Relaxed structures from a DFT study of a free-standing (10-10) film of 12 cation layers cut from α (corundum, R-3c) Al2O3; indexed on a 4.8 × 4.8 × 13.0 Å cell, bare

They can include metastable forms, forms that only their symmetry keeps from distorting, and reference structures, such as a clean host or a free molecule. Many lattices were held, and may come from another functional. Learned potentials proposed many of the starting structures, and made any amorphous part.

A film (48 Al and 72 O atoms), relaxed in r2SCAN+rVV10:
120
Lattice="4.7496 0 0 0 12.9631 0 0 0 30.6" pbc="T T F"
O 2.85 2.742 6.975
O 1.903 9.224 6.977
O 1.438 5.801 7.496
O 3.317 12.282 7.496
Al 2.494 1.113 7.595
Al 2.262 7.595 7.595
Al 2.345 4.213 7.772
Al 2.41 10.694 7.773
O 0.75 1.064 7.939
O 4.005 7.546 7.939
O 3.478 5.04 8.888
Al 0.14 6.16 8.861
O 1.278 11.521 8.889
Al 4.616 12.642 8.861
O 3.341 1.209 9.182
O 1.541 3.381 9.202
O 1.416 7.69 9.182
O 3.215 9.863 9.202
Al 0.115 2.27 9.253
Al 4.642 8.752 9.253
Al 2.467 4.577 10.445
Al 2.29 11.059 10.446
O 0.828 1.101 10.458
O 3.87 3.195 10.548
O 0.827 5.474 10.53
O 3.929 7.583 10.458
O 0.887 9.676 10.548
O 3.929 11.956 10.531
Al 2.436 1.929 10.605
Al 2.321 8.41 10.605
Al 0.01 0.233 11.831
O 1.696 3.261 11.763
O 3.341 5.399 11.841
Al 4.747 6.714 11.831
O 3.061 9.742 11.763
O 1.416 11.88 11.841
Al 0.051 4.085 11.868
Al 4.706 10.567 11.868
O 3.131 1.074 12.03
O 1.626 7.555 12.03
O 0.747 5.388 13.11
O 4.01 11.87 13.11
O 0.932 1.073 13.241
Al 2.388 6.237 13.235
O 3.825 7.555 13.242
Al 2.368 12.719 13.235
Al 2.395 2.403 13.273
Al 2.362 8.885 13.273
O 4.045 3.243 13.358
O 0.712 9.724 13.358
O 3.114 1.08 14.513
O 1.644 7.562 14.513
Al 0.014 1.911 14.612
O 1.464 3.238 14.625
Al 0.004 4.556 14.605
Al 4.743 8.393 14.612
O 3.293 9.72 14.625
Al 0.004 11.037 14.605
O 3.106 5.396 14.717
O 1.651 11.878 14.717
O 4.026 3.241 15.882
O 0.731 9.722 15.882
Al 2.388 0.244 15.987
Al 2.379 4.081 15.995
O 0.918 5.398 15.975
Al 2.369 6.726 15.988
Al 2.378 10.562 15.995
O 3.839 11.88 15.975
O 0.739 1.076 16.086
O 4.019 7.557 16.086
O 3.088 5.394 17.241
O 1.67 11.876 17.241
Al 4.738 6.234 17.327
Al 0.019 12.716 17.327
O 3.307 1.082 17.358
Al 4.744 2.4 17.365
O 1.45 7.564 17.358
Al 0.014 8.881 17.365
O 1.636 3.249 17.49
O 3.122 9.73 17.49
O 0.757 1.082 18.57
O 4.001 7.563 18.57
Al 2.332 4.552 18.732
Al 2.426 11.034 18.732
Al 2.386 1.923 18.769
O 3.792 3.238 18.759
O 0.687 5.376 18.837
Al 2.372 8.405 18.769
O 0.967 9.72 18.759
O 4.071 11.858 18.837
Al 0.063 0.227 19.995
Al 4.696 6.709 19.995
O 3.204 1.055 20.143
O 1.556 3.163 20.07
O 3.263 5.442 20.052
O 1.555 7.536 20.142
O 3.203 9.644 20.07
O 1.495 11.924 20.052
Al 4.666 4.06 20.155
Al 0.093 10.542 20.155
Al 2.268 6.367 21.347
Al 2.491 12.848 21.347
O 0.967 0.947 21.418
O 0.842 5.256 21.398
O 3.791 7.428 21.418
O 3.917 11.737 21.398
Al 2.243 2.477 21.739
O 3.655 3.598 21.712
Al 2.516 8.958 21.739
O 1.104 10.079 21.711
O 3.127 1.091 22.661
O 1.632 7.573 22.661
Al 0.038 4.424 22.827
Al 4.722 10.906 22.827
Al 0.122 1.042 23.005
Al 4.638 7.523 23.006
O 0.945 2.836 23.104
O 3.814 9.318 23.104
O 4.281 5.894 23.625
O 0.48 12.376 23.623

A film (48 Al and 72 O atoms), relaxed in r2SCAN+rVV10:
120
Lattice="4.7496 0 0 0 12.9631 0 0 0 30.6" pbc="T T F"
O 2.844 2.746 7.005
O 1.897 9.233 7.007
O 1.433 5.806 7.524
O 3.312 12.288 7.528
Al 2.489 1.118 7.627
Al 2.256 7.603 7.622
Al 2.339 4.217 7.801
Al 2.404 10.702 7.805
O 0.745 1.069 7.973
O 4 7.552 7.966
O 3.473 5.043 8.916
Al 0.134 6.166 8.888
O 1.273 11.528 8.923
Al 4.61 12.647 8.895
O 3.335 1.212 9.216
O 1.536 3.386 9.232
O 1.41 7.697 9.209
O 3.21 9.87 9.233
Al 0.11 2.274 9.286
Al 4.636 8.758 9.281
O 0.822 1.105 10.493
Al 2.462 4.58 10.472
O 3.923 7.587 10.483
Al 2.284 11.064 10.48
Al 2.431 1.93 10.64
O 3.864 3.197 10.579
O 0.823 5.478 10.557
Al 2.315 8.416 10.632
O 0.881 9.682 10.578
O 3.924 11.961 10.566
O 1.691 3.262 11.796
O 3.056 9.748 11.793
Al 0.005 0.236 11.869
Al 0.046 4.086 11.898
O 3.337 5.401 11.867
Al 4.742 6.717 11.855
Al 4.7 10.572 11.902
O 1.41 11.885 11.879
O 3.125 1.077 12.068
O 1.62 7.558 12.054
O 0.743 5.388 13.135
O 4.004 11.874 13.149
O 0.926 1.072 13.284
Al 2.39 2.402 13.307
Al 2.384 6.241 13.256
O 3.82 7.559 13.263
Al 2.358 8.892 13.302
Al 2.362 12.72 13.278
O 4.04 3.242 13.392
O 0.707 9.73 13.386
O 1.639 7.563 14.531
O 3.106 1.08 14.559
Al 0 4.552 14.629
Al 4.741 8.4 14.627
Al 0.008 1.907 14.658
O 1.459 3.234 14.657
O 3.103 5.394 14.741
O 3.286 9.729 14.656
Al 4.745 11.045 14.65
O 1.644 11.886 14.767
O 4.023 3.234 15.919
O 0.728 9.729 15.898
Al 2.378 0.24 16.037
Al 2.376 4.072 16.021
O 0.92 5.393 15.992
Al 2.368 6.723 15.997
Al 2.374 10.568 16.044
O 3.833 11.886 16.033
O 0.729 1.078 16.149
O 4.015 7.556 16.096
O 3.091 5.393 17.264
Al 4.741 6.242 17.329
O 1.655 11.887 17.305
O 3.294 1.072 17.418
Al 4.743 2.387 17.407
O 1.449 7.568 17.353
Al 0.008 8.886 17.367
Al 0.005 12.72 17.416
O 1.64 3.233 17.521
O 3.123 9.736 17.514
O 4.005 7.558 18.578
O 0.72 1.072 18.676
Al 2.354 4.539 18.739
Al 2.376 8.431 18.743
O 0.95 9.737 18.726
Al 2.374 1.882 18.816
O 3.799 3.236 18.78
O 0.697 5.367 18.824
Al 2.378 11.074 18.831
O 4.025 11.883 18.921
Al 4.736 6.72 19.991
O 1.584 3.205 20.081
Al 4.716 4.086 20.107
O 3.294 5.382 20.119
O 1.603 7.509 20.084
O 3.167 9.682 20.059
Al 0.056 10.529 20.11
Al 4.727 0.2 20.168
O 1.44 11.923 20.194
O 3.153 1.145 20.298
O 0.838 5.344 21.33
Al 2.305 6.41 21.32
O 3.816 7.466 21.374
O 0.908 1.043 21.549
O 0.95 9.766 21.485
O 3.925 11.765 21.536
Al 2.302 2.35 21.584
Al 2.526 8.956 21.699
O 3.849 3.419 21.761
Al 2.308 12.612 21.914
O 1.672 7.552 22.649
Al 4.637 1.933 22.654
Al 0.138 10.748 22.72
O 3.105 1.165 22.82
Al 0.156 4.625 22.805
Al 4.664 7.613 22.962
O 1.134 3.144 23.096
O 3.832 9.296 23.123
O 1.433 11.771 23.193
O 4.26 5.997 23.595

A film (48 Al and 72 O atoms), relaxed in r2SCAN+rVV10:
120
Lattice="4.7496 0 0 0 12.9631 0 0 0 30.1" pbc="T T F"
O 2.85 2.741 6.999
O 1.904 9.223 7.001
O 1.439 5.8 7.522
O 3.316 12.281 7.522
Al 2.494 1.113 7.619
Al 2.261 7.594 7.62
Al 2.345 4.211 7.798
Al 2.41 10.693 7.798
O 0.75 1.063 7.965
O 4.005 7.544 7.965
O 3.478 5.037 8.913
Al 0.14 6.159 8.886
O 1.277 11.52 8.914
Al 4.615 12.641 8.886
O 3.34 1.208 9.207
O 1.541 3.38 9.227
O 1.415 7.689 9.208
O 3.215 9.862 9.227
Al 0.115 2.269 9.279
Al 4.641 8.751 9.279
O 0.827 1.1 10.484
Al 2.467 4.576 10.471
O 3.928 7.582 10.484
Al 2.289 11.057 10.471
Al 2.435 1.927 10.63
O 3.869 3.194 10.574
O 0.828 5.474 10.556
Al 2.32 8.409 10.631
O 0.887 9.675 10.574
O 3.928 11.955 10.556
O 1.695 3.26 11.788
O 3.06 9.741 11.789
Al 0.008 0.231 11.857
Al 0.05 4.084 11.895
O 3.341 5.398 11.867
Al 4.747 6.713 11.857
Al 4.705 10.565 11.895
O 1.414 11.879 11.868
O 3.129 1.072 12.056
O 1.626 7.554 12.056
O 0.748 5.387 13.137
O 4.007 11.868 13.137
O 0.929 1.072 13.268
Al 2.392 2.403 13.298
Al 2.389 6.236 13.261
O 3.826 7.553 13.268
Al 2.363 8.884 13.298
Al 2.366 12.718 13.261
O 4.043 3.242 13.383
O 0.711 9.723 13.383
O 3.108 1.078 14.54
O 1.647 7.559 14.54
Al 0.008 1.912 14.636
Al 0.007 4.555 14.635
Al 4.747 8.393 14.636
Al 4.747 11.037 14.636
O 1.464 3.238 14.651
O 3.11 5.397 14.748
O 3.291 9.719 14.651
O 1.644 11.879 14.748
O 4.024 3.239 15.9
O 0.73 9.72 15.9
Al 2.374 0.237 16.009
Al 2.378 4.076 16.029
O 0.926 5.397 16.008
Al 2.38 6.719 16.009
Al 2.376 10.558 16.029
O 3.828 11.878 16.008
O 0.727 1.075 16.119
O 4.027 7.557 16.119
O 3.108 5.4 17.277
O 1.646 11.882 17.277
O 3.287 1.077 17.378
Al 4.742 2.394 17.378
Al 0.006 6.245 17.37
O 1.467 7.559 17.378
Al 0.012 8.876 17.377
Al 4.749 12.727 17.37
O 1.637 3.24 17.51
O 3.117 9.722 17.51
O 0.708 1.075 18.634
O 4.046 7.557 18.634
O 3.807 3.245 18.737
O 0.947 9.727 18.737
Al 2.361 1.906 18.764
Al 2.389 4.578 18.782
Al 2.393 8.388 18.763
Al 2.365 11.059 18.782
O 0.742 5.396 18.858
O 4.012 11.878 18.858
O 1.601 3.237 20.043
O 3.153 9.719 20.042
Al 4.687 0.218 20.094
Al 4.727 4.085 20.06
Al 0.066 6.7 20.094
Al 0.027 10.567 20.06
O 3.088 1.099 20.226
O 3.343 5.403 20.158
O 1.666 7.581 20.226
O 1.411 11.884 20.158
O 0.892 1.057 21.444
O 0.845 5.385 21.413
O 3.861 7.538 21.444
O 3.909 11.866 21.413
Al 2.283 2.377 21.532
Al 2.471 8.858 21.531
O 3.9 3.267 21.552
O 0.854 9.748 21.552
Al 2.477 6.214 21.769
Al 2.277 12.696 21.769
Al 4.622 1.882 22.587
Al 0.132 8.364 22.587
Al 4.714 4.517 22.687
Al 0.04 10.999 22.687
O 3.068 1.173 22.759
O 1.686 7.655 22.758
O 1.043 3.117 23.077
O 3.35 5.432 23.101
O 3.71 9.599 23.077
O 1.403 11.914 23.1

A film (48 Al and 72 O atoms), relaxed in r2SCAN+rVV10:
120
Lattice="4.7496 0 0 0 12.9631 0 0 0 30.5" pbc="T T F"
O 2.85 2.646 6.99
O 0.927 9.842 7.394
O 1.228 5.501 7.487
O 3.28 12.313 7.465
Al 2.448 1.031 7.625
Al 2.206 4.02 7.779
O 4.007 7.48 7.76
O 0.69 1.092 7.938
Al 2.475 6.713 7.928
Al 2.223 10.862 7.868
Al 0.053 8.996 8.67
O 3.263 5.226 8.82
Al 4.585 12.652 8.888
Al 0.06 6.295 8.995
O 1.454 7.604 9.031
O 3.186 9.844 9.049
O 1.414 11.846 9.104
O 3.296 1.179 9.213
Al 0.058 2.234 9.266
O 1.525 3.301 9.254
O 3.96 7.503 10.279
Al 2.386 8.449 10.411
O 0.923 9.689 10.39
O 0.759 1.138 10.505
O 3.818 3.263 10.465
Al 2.395 4.56 10.474
O 0.778 5.441 10.498
Al 2.306 11.083 10.48
O 3.945 11.928 10.53
Al 2.376 1.926 10.596
O 3.088 9.73 11.662
Al 4.736 0.216 11.848
O 1.666 3.279 11.76
Al 0.008 4.106 11.843
O 3.314 5.41 11.798
Al 4.74 6.764 11.759
Al 4.734 10.538 11.754
O 1.643 7.574 11.899
O 1.413 11.875 11.864
O 3.106 1.089 12.013
O 0.724 5.412 13.056
O 3.989 11.877 13.078
O 0.913 1.077 13.241
Al 2.37 6.261 13.165
O 3.819 7.577 13.155
Al 2.359 8.894 13.164
Al 2.354 12.724 13.228
Al 2.372 2.402 13.257
O 4.022 3.251 13.32
O 0.709 9.727 13.273
O 1.635 7.57 14.419
O 3.095 1.09 14.501
Al 4.738 8.414 14.527
O 3.278 9.732 14.549
Al 4.744 1.919 14.599
O 1.443 3.249 14.59
Al 4.738 4.569 14.554
Al 4.735 11.049 14.553
O 3.092 5.41 14.655
O 1.633 11.889 14.702
O 4.011 3.248 15.846
O 0.721 9.732 15.799
Al 2.364 4.088 15.947
O 0.911 5.409 15.91
Al 2.36 6.738 15.902
Al 2.369 10.572 15.948
Al 2.366 0.244 15.973
O 4.009 7.568 16
O 3.825 11.889 15.951
O 0.719 1.088 16.082
O 3.081 5.406 17.181
Al 4.731 6.256 17.243
O 1.645 11.894 17.227
O 3.284 1.081 17.345
Al 4.733 2.396 17.336
O 1.441 7.581 17.259
Al 0 8.898 17.272
Al 4.745 12.726 17.336
O 1.629 3.245 17.445
O 3.115 9.743 17.423
O 3.998 7.569 18.487
O 0.711 1.083 18.602
O 0.941 9.747 18.636
Al 2.363 1.893 18.742
O 3.789 3.248 18.703
Al 2.345 4.552 18.658
O 0.688 5.379 18.74
Al 2.368 8.442 18.652
Al 2.37 11.084 18.747
O 4.016 11.891 18.838
Al 4.728 6.733 19.904
O 1.575 3.218 20.003
Al 4.708 4.099 20.027
O 3.286 5.396 20.036
O 1.595 7.52 19.995
O 3.159 9.693 19.971
Al 0.049 10.539 20.021
Al 4.718 0.208 20.09
O 1.431 11.933 20.11
O 3.144 1.155 20.222
O 0.829 5.358 21.246
Al 2.296 6.425 21.234
O 3.808 7.48 21.287
O 0.94 9.776 21.396
O 0.9 1.055 21.47
Al 2.293 2.364 21.507
O 3.918 11.778 21.451
Al 2.519 8.969 21.612
O 3.84 3.433 21.681
Al 2.302 12.626 21.83
Al 4.629 1.946 22.573
O 1.665 7.567 22.562
Al 0.131 10.76 22.633
O 3.097 1.179 22.741
Al 0.148 4.64 22.722
Al 4.656 7.628 22.875
O 1.125 3.158 23.014
O 3.824 9.31 23.036
O 1.428 11.78 23.106
O 4.253 6.013 23.51

A film (48 Al and 72 O atoms), relaxed in r2SCAN+rVV10:
120
Lattice="4.7496 0 0 0 12.9631 0 0 0 30.6" pbc="T T F"
O 2.862 2.642 7.022
O 0.94 9.833 7.424
O 1.24 5.496 7.521
O 3.291 12.307 7.496
Al 2.459 1.026 7.655
Al 2.218 4.015 7.813
O 4.019 7.474 7.795
Al 2.235 10.856 7.898
O 0.701 1.087 7.969
Al 2.486 6.708 7.962
Al 0.066 8.991 8.703
O 3.275 5.221 8.855
Al 4.596 12.647 8.919
Al 0.072 6.289 9.031
O 1.466 7.597 9.066
O 3.198 9.838 9.08
O 1.424 11.838 9.134
O 3.307 1.174 9.243
Al 0.069 2.229 9.297
O 1.537 3.295 9.288
O 3.971 7.495 10.316
Al 2.397 8.441 10.447
O 0.935 9.681 10.423
O 0.77 1.132 10.535
O 3.83 3.258 10.497
Al 2.409 4.555 10.509
O 0.791 5.435 10.534
Al 2.317 11.075 10.509
Al 2.387 1.921 10.626
O 3.956 11.922 10.56
O 3.099 9.722 11.695
O 1.678 3.274 11.792
O 3.327 5.404 11.836
Al 0.003 6.759 11.797
Al 4.745 10.53 11.787
Al 4.746 0.209 11.876
Al 0.022 4.101 11.877
O 1.655 7.568 11.938
O 1.424 11.866 11.893
O 3.118 1.083 12.039
O 0.738 5.408 13.094
O 3.999 11.869 13.107
Al 2.384 6.256 13.206
O 3.831 7.57 13.194
Al 2.369 8.888 13.2
O 0.925 1.072 13.267
Al 2.385 2.398 13.287
O 0.718 9.719 13.308
Al 2.365 12.717 13.253
O 4.036 3.247 13.351
O 3.107 1.082 14.521
O 1.648 7.563 14.463
Al 0.006 1.916 14.621
O 1.459 3.248 14.622
Al 0.006 4.567 14.593
Al 4.748 8.406 14.569
O 3.286 9.723 14.583
Al 4.742 11.038 14.583
O 3.108 5.408 14.697
O 1.641 11.88 14.729
O 0.725 9.722 15.838
O 4.026 3.248 15.87
Al 2.372 0.228 15.983
Al 2.383 4.092 15.981
O 0.927 5.405 15.96
Al 2.375 6.737 15.951
O 4.023 7.561 16.045
Al 2.374 10.556 15.985
O 3.829 11.877 15.978
O 0.733 1.083 16.099
O 3.104 5.406 17.23
O 3.299 1.079 17.332
Al 0.003 6.25 17.305
O 1.451 7.566 17.321
Al 4.742 8.892 17.315
O 1.646 11.887 17.26
Al 0 2.4 17.35
Al 4.746 12.719 17.357
O 1.648 3.246 17.467
O 3.103 9.726 17.457
O 4.009 7.56 18.536
O 0.719 1.079 18.609
Al 2.369 1.902 18.673
O 3.823 3.26 18.714
Al 2.392 4.567 18.728
Al 2.364 8.416 18.72
O 0.919 9.736 18.685
O 0.732 5.391 18.825
Al 2.348 11.075 18.785
O 4.008 11.882 18.861
O 1.613 3.2 19.997
Al 4.746 6.747 19.972
O 3.101 9.715 19.986
Al 4.723 0.217 20.107
O 3.147 1.114 20.118
Al 0.001 4.085 20.078
O 3.34 5.389 20.125
O 1.621 7.513 20.142
Al 4.747 10.541 20.052
O 1.399 11.939 20.171
Al 2.405 2.213 21.323
O 3.775 7.567 21.259
O 0.896 5.246 21.424
O 0.86 9.78 21.433
O 0.877 1.112 21.521
Al 2.389 6.305 21.527
Al 2.38 8.879 21.546
O 3.857 11.774 21.492
O 3.86 3.331 21.612
Al 2.233 12.554 21.912
O 3.046 1.144 22.701
Al 4.601 1.92 22.733
O 1.539 7.556 22.667
Al 0.034 10.732 22.68
Al 4.683 4.571 22.778
Al 4.534 7.672 22.851
O 3.728 5.989 23.136
O 3.719 9.304 23.079
O 1.313 11.775 23.178
O 0.652 3.202 23.578

A film (48 Al and 72 O atoms), relaxed in r2SCAN+rVV10:
120
Lattice="4.7496 0 0 0 12.9631 0 0 0 30" pbc="T T F"
O 2.865 2.641 6.981
O 0.943 9.829 7.38
O 1.241 5.494 7.481
O 3.292 12.305 7.453
Al 2.46 1.024 7.612
Al 2.219 4.013 7.771
O 4.019 7.472 7.755
O 0.702 1.085 7.924
Al 2.486 6.705 7.922
Al 2.237 10.852 7.854
Al 0.067 8.988 8.659
O 3.275 5.219 8.815
Al 4.597 12.645 8.875
Al 0.071 6.288 8.992
O 1.466 7.595 9.026
O 3.2 9.836 9.038
O 1.424 11.834 9.09
O 3.308 1.172 9.2
O 1.537 3.293 9.245
Al 0.069 2.227 9.254
O 3.971 7.492 10.277
Al 2.398 8.438 10.407
O 0.936 9.678 10.38
O 0.771 1.129 10.49
O 3.83 3.256 10.455
Al 2.408 4.552 10.469
O 0.791 5.433 10.495
Al 2.318 11.072 10.465
O 3.957 11.919 10.515
Al 2.388 1.919 10.583
O 3.1 9.719 11.653
Al 4.747 10.527 11.743
Al 4.747 0.206 11.831
O 1.678 3.271 11.751
Al 0.021 4.099 11.837
O 3.326 5.401 11.796
Al 0.003 6.755 11.759
O 1.424 11.864 11.849
O 1.656 7.566 11.898
O 3.118 1.08 11.996
O 0.737 5.406 13.055
O 4 11.866 13.061
O 0.924 1.071 13.222
Al 2.383 2.397 13.246
Al 2.383 6.252 13.167
O 3.833 7.566 13.157
Al 2.371 8.884 13.158
Al 2.366 12.716 13.207
O 4.033 3.245 13.308
O 0.721 9.715 13.266
O 1.65 7.561 14.425
O 3.105 1.082 14.478
Al 0.001 8.401 14.532
O 3.291 9.718 14.54
Al 4.746 11.035 14.534
Al 0.002 1.917 14.573
O 1.456 3.247 14.582
Al 0.004 4.567 14.558
O 3.107 5.408 14.659
O 1.642 11.876 14.679
O 4.02 3.246 15.825
O 0.731 9.717 15.798
Al 2.37 0.234 15.942
O 0.925 5.407 15.923
Al 2.38 6.727 15.911
Al 2.379 10.555 15.929
O 3.829 11.875 15.923
O 0.725 1.079 16.049
Al 2.375 4.086 15.952
O 4.028 7.562 16.02
O 3.106 5.406 17.192
O 1.645 11.883 17.196
O 3.285 1.079 17.303
Al 4.74 2.397 17.304
Al 0.004 6.252 17.283
O 1.467 7.565 17.282
Al 0.012 8.88 17.281
Al 4.747 12.726 17.287
O 1.634 3.246 17.432
O 3.117 9.723 17.416
O 4.046 7.561 18.541
O 0.707 1.079 18.557
O 0.945 9.73 18.644
Al 2.359 1.911 18.686
O 3.806 3.25 18.658
Al 2.388 4.583 18.7
Al 2.393 8.392 18.67
Al 2.364 11.061 18.695
O 0.741 5.402 18.773
O 4.011 11.879 18.774
Al 4.686 0.22 20.014
O 1.6 3.241 19.963
Al 4.727 4.091 19.98
Al 0.066 6.706 20.006
O 3.152 9.721 19.951
Al 0.027 10.568 19.972
O 3.087 1.102 20.147
O 3.343 5.408 20.074
O 1.665 7.586 20.133
O 1.41 11.886 20.073
O 0.845 5.389 21.329
O 3.908 11.869 21.329
O 0.892 1.059 21.364
O 3.86 7.543 21.356
Al 2.468 8.859 21.438
Al 2.282 2.38 21.452
O 3.899 3.272 21.471
O 0.852 9.75 21.463
Al 2.478 6.216 21.686
Al 2.277 12.698 21.686
Al 4.622 1.886 22.505
Al 0.13 8.366 22.5
Al 4.715 4.521 22.605
Al 0.04 11 22.601
O 3.068 1.176 22.678
O 1.685 7.658 22.669
O 1.044 3.121 22.995
O 3.353 5.439 23.019
O 3.712 9.601 22.994
O 1.405 11.913 23.016
